Relaxed crystal structures

ScB2 (P6/mmm), relaxed in r2SCAN:
{"group": "P6/mmm", "cell": {"a": 3.142, "c": 3.526}, "sites": [["Sc", "1a", 0, 0, 0], ["B", "2d", "1/3", "2/3", 0.5]]}

LuScB4 (P6/mmm), relaxed in r2SCAN:
{"group": "P6/mmm", "cell": {"a": 3.186, "c": 7.217}, "sites": [["Sc", "1a", 0, 0, 0], ["Lu", "1b", 0, 0, 0.5], ["B", "4h", "1/3", "2/3", 0.2426]]}

YSc2B6 (P6/mmm), relaxed in r2SCAN:
{"group": "P6/mmm", "cell": {"a": 3.19, "c": 10.943}, "sites": [["Y", "1a", 0, 0, 0], ["Sc", "2e", 0, 0, 0.339], ["B", "4h", "1/3", "2/3", 0.1806], ["B", "2d", "1/3", "2/3", 0.5]]}
